Relaxed surfaces of CaSnO3 (R-3)

Miller indices refer to the conventional cell with roughly a = 5.5 Å, c = 15.2 Å. A slab's termination, or an adsorbate's site, needn't be the most stable one. Unless it was free, the lattice is the bulk crystal's, which may come from another functional.

A (0001) slab (6 Ca, 18 O and 6 Sn atoms), relaxed in r2SCAN+rVV10:
30
Lattice="5.4917 0 0 -2.7458 4.7559 0 0 0 29.3534" pbc="T T F"
Ca 0 0 7.803
O 2.078 0.04 8.418
O 4.418 1.78 8.418
O 1.742 2.936 8.418
Sn 0 3.171 9.453
Sn 2.746 1.585 9.657
O 0.975 1.819 10.732
O -1.658 3.002 10.732
O 0.683 4.691 10.732
Ca 0 0 11.707
Ca 0 3.171 12.573
O 1.626 0.161 13.519
O 4.539 1.328 13.519
O 2.073 3.267 13.519
Sn 2.746 1.585 14.481
Sn 0 0 14.872
O 3.699 0.258 15.834
O 1.119 1.424 15.834
O 3.419 3.075 15.834
Ca 0 3.171 16.78
Ca 2.746 1.585 17.646
O -0.683 1.65 18.621
O 1.658 3.339 18.621
O -0.975 4.523 18.621
Sn 0 0 19.696
Sn 0 3.171 19.901
O 0.668 1.545 20.935
O -1.742 3.405 20.935
O 1.074 4.562 20.935
Ca 2.746 1.585 21.551

A (01-12) slab (6 Ca, 18 O and 6 Sn atoms), relaxed in r2SCAN+rVV10:
30
Lattice="5.4917 0 0 0 5.9829 0 0 0 25.7292" pbc="T T F"
O 0.614 3.813 7.555
O 1.669 0.936 7.821
Ca 2.598 4.783 7.827
Sn 0.036 2.053 8.205
O 4.329 0.446 8.602
O 3.786 3.058 8.877
Sn 2.72 1.44 9.569
Ca 5.44 4.73 9.702
O 0.94 2.386 10.015
O 2.105 5.456 10.125
O 3.444 1.362 11.487
O 4.536 4.475 11.808
Ca 5.473 2.268 12.019
Sn 2.744 5.43 12.076
O 1.621 3.882 12.814
O 1.125 0.523 12.915
Ca 2.765 2.137 13.71
Sn 0.002 4.958 13.654
O 3.702 5.913 13.921
O 4.794 3.043 14.243
O 0.641 4.932 15.604
O 1.806 2.019 15.714
Ca 2.797 5.658 16.028
Sn 0.026 2.965 16.16
O 4.451 1.347 16.852
O 3.909 3.959 17.127
Sn 2.71 2.352 17.525
O 1.077 3.469 17.909
Ca 0.147 5.604 17.902
O 2.131 0.591 18.174

A (0001) slab (8 Ca, 24 O and 8 Sn atoms), relaxed in r2SCAN+rVV10 with the first 12 atoms held:
40
Lattice="5.4917 0 0 -2.7458 4.7559 0 0 0 34.4271" pbc="T T F"
Sn 2.746 1.585 14.487
Sn 0 0 14.866
O 3.705 0.263 15.838
O 1.122 1.416 15.838
O 3.411 3.077 15.838
Ca 0 3.171 16.77
Ca 2.746 1.585 17.657
O -0.665 1.679 18.589
O 1.624 3.34 18.589
O -0.959 4.493 18.589
Sn 0 0 19.561
Sn 0 3.171 19.94
Ca 0 0 7.801
O 2.077 0.04 8.418
O 4.419 1.779 8.418
O 1.742 2.937 8.418
Sn 0 3.171 9.452
Sn 2.746 1.585 9.656
O 0.976 1.819 10.731
O -1.658 3.002 10.731
O 0.683 4.691 10.731
Ca 0 0 11.706
Ca 0 3.171 12.57
O 1.629 0.161 13.519
O 4.538 1.33 13.519
O 2.071 3.265 13.519
O 0.675 1.491 20.909
O -1.792 3.426 20.909
O 1.117 4.595 20.909
Ca 2.746 1.585 21.857
Ca 0 0 22.721
O 2.063 0.065 23.696
O 4.404 1.754 23.696
O 1.77 2.937 23.696
Sn 0 3.171 24.771
Sn 2.746 1.585 24.975
O 1.004 1.819 26.009
O -1.673 2.977 26.009
O 0.669 4.716 26.009
Ca 0 0 26.626
